Relaxed structures from a DFT study of the gas-phase reaction CH3C(O)OH + Si(O)(OSiH3)3 → CH2C(O)OH + Si(OH)(OSiH3)3; second reactant: a molecular model of a non-bridging oxygen, surface modeled: silica

They can include metastable forms and fragments. Learned potentials proposed many of the starting structures.

A free molecule (2 C, 3 H and 2 O atoms, doublet), relaxed in ωB97X-D3(BJ):
7
pbc="F F F"
C -0.238 0.237 1.029
H 0.612 0.02 1.678
H -1.167 0.638 1.435
C -0.163 0.001 -0.401
O -1.066 0.218 -1.187
O 1.039 -0.498 -0.796
H 0.983 -0.617 -1.757

The products' complex (2 C, 13 H, 6 O and 4 Si atoms, doublet), relaxed in ωB97X-D3(BJ):
25
pbc="F F F"
C -4 -0.039 -1.533
H -4.249 -0.342 -2.552
H -0.999 -0.047 1.631
H -4.738 0.446 -0.893
C -2.669 -0.268 -0.998
O -2.339 0.061 0.137
O -1.839 -0.863 -1.86
H -0.959 -0.977 -1.429
O -0.046 -0.025 1.803
Si 0.837 0.139 0.451
O 2.396 0.106 0.89
Si 3.212 0.104 2.322
H 2.83 1.286 3.133
H 2.916 -1.139 3.076
H 4.659 0.161 2.004
O 0.613 -1.122 -0.588
Si 1.576 -2.456 -0.797
H 0.775 -3.439 -1.565
H 1.952 -3.022 0.522
H 2.796 -2.093 -1.555
O 0.496 1.48 -0.38
Si -0.574 2.724 -0.432
H 0.187 3.964 -0.726
H -1.281 2.868 0.863
H -1.554 2.493 -1.522

The reactants' complex (2 C, 13 H, 6 O and 4 Si atoms, doublet), relaxed in ωB97X-D3(BJ):
25
pbc="F F F"
C -1.663 3.214 1.011
H -1.01 3.257 1.89
H -1.699 4.189 0.504
H -2.688 2.959 1.322
C -1.177 2.16 0.059
O -0.273 1.377 0.326
O -1.825 2.135 -1.093
H -1.416 1.404 -1.622
O -0.156 0.2 -1.751
Si 0.121 -1.092 -0.729
O 1.492 -0.931 0.108
Si 2.505 0.202 0.74
H 2.618 1.373 -0.162
H 3.835 -0.443 0.872
H 2.037 0.627 2.08
O -1.136 -1.398 0.237
Si -1.666 -1.012 1.741
H -0.536 -0.647 2.629
H -2.624 0.121 1.665
H -2.374 -2.194 2.291
O 0.275 -2.326 -1.766
Si 1.557 -3.114 -2.434
H 2.63 -2.148 -2.783
H 1.082 -3.798 -3.66
H 2.09 -4.116 -1.477
